Na2Ag2TiSe4 (C222)

Na2Ag2TiSe4 was built from K2Ag2TiSe4 (C222; itself a constructed crystal) by replacing K by Na.

Method
Our DFT code relaxed the cell in r2SCAN, with our DFT code's soft PAW datasets, plane waves to 500 eV, Gaussian smearing of 0.02 eV. That geometry also served for the hybrid HSE06 (our DFT code) and the hybrid DD-r2SCANH+SOC (our DFT code). A copy was also relaxed with PBEsol (our DFT code).

Computing times, on virtual CPUs of a shared AMD EPYC server
Method | k-points | One run
r2SCAN (our DFT code) | 4×4×4 | 51 s on 1 CPU
PBEsol (our DFT code) | 4×4×4 | 28 s on 1 CPU
r2SCAN+rVV10 (our DFT code) | 4×4×4 | 46 s on 1 CPU
HSE06 (our DFT code) | 3×3×3 | 66 s on 2 CPUs
DD-r2SCANH+SOC (our DFT code) | 3×3×2 | 4.7 min on 4 CPUs
One run is the wall time to compute the 9-atom cell from scratch, at fixed geometry with those k-points, plus any analysis of its bands, orbitals and charges, which differs between methods. One run of DD-r2SCANH+SOC (our DFT code) leaves out the run for its permittivity. Semilocal runs correct the energies, forces and stresses of HSE06 (our DFT code) for a coarse k-mesh, and a single run's time leaves them out.

A machine-learned potential finds that this structure, once disturbed, distorts and gains at least 36 meV per atom. DD-r2SCANH is a dielectric-dependent global hybrid on r2SCAN, whose share of exact exchange is 1/ε∞. By the cell's electronic permittivity in r2SCAN, 1/ε∞ is 18.3%. The HSE06 k-mesh is coarse, which can put its gap about 0.05 eV off.

Structure
The crystal is orthorhombic (C222). Its primitive cell in extended XYZ format, in Å:
9
Lattice="2.9871 -6.5816 0 2.9871 6.5816 0 0 0 6.0477" pbc="T T T"
Na 1.494 3.291 1.256
Na 1.494 -3.291 4.792
Ti 2.987 0 0
Se 4.313 -1.527 4.7
Se 1.661 1.527 4.7
Se 4.313 1.527 1.348
Se 1.661 -1.527 1.348
Ag 0 0 0
Ag 2.987 0 3.024

Properties
Band gap (eV): r2SCAN gives 1.36, HSE06 gives 1.84, PBEsol gives 0.99, DD-r2SCANH+SOC gives 2.42
Formation energy (eV/atom): r2SCAN gives −0.909, PBEsol gives −0.763
Volume per atom (Å³): r2SCAN gives 26.42, PBEsol gives 25.00
Harmonic-mean electron mass (m_e): r2SCAN gives 1.255, HSE06 gives 0.667, PBEsol gives 0.493
Harmonic-mean hole mass (m_e): r2SCAN gives 0.67, HSE06 gives 0.63
Long-wavelength refractive index: r2SCAN gives 2.34
Highest TO phonon at Γ (cm⁻¹): r2SCAN gives 324, PBEsol gives 324

In r2SCAN the gap is indirect; the valence edge is mainly Se p. rMS-RPBEl in the program VASP has no result, as its relaxation didn't settle in 14 steps.

Stability
At 0 K, r2SCAN finds it unstable, with imaginary vibration at the zone centre (down to 38i cm⁻¹).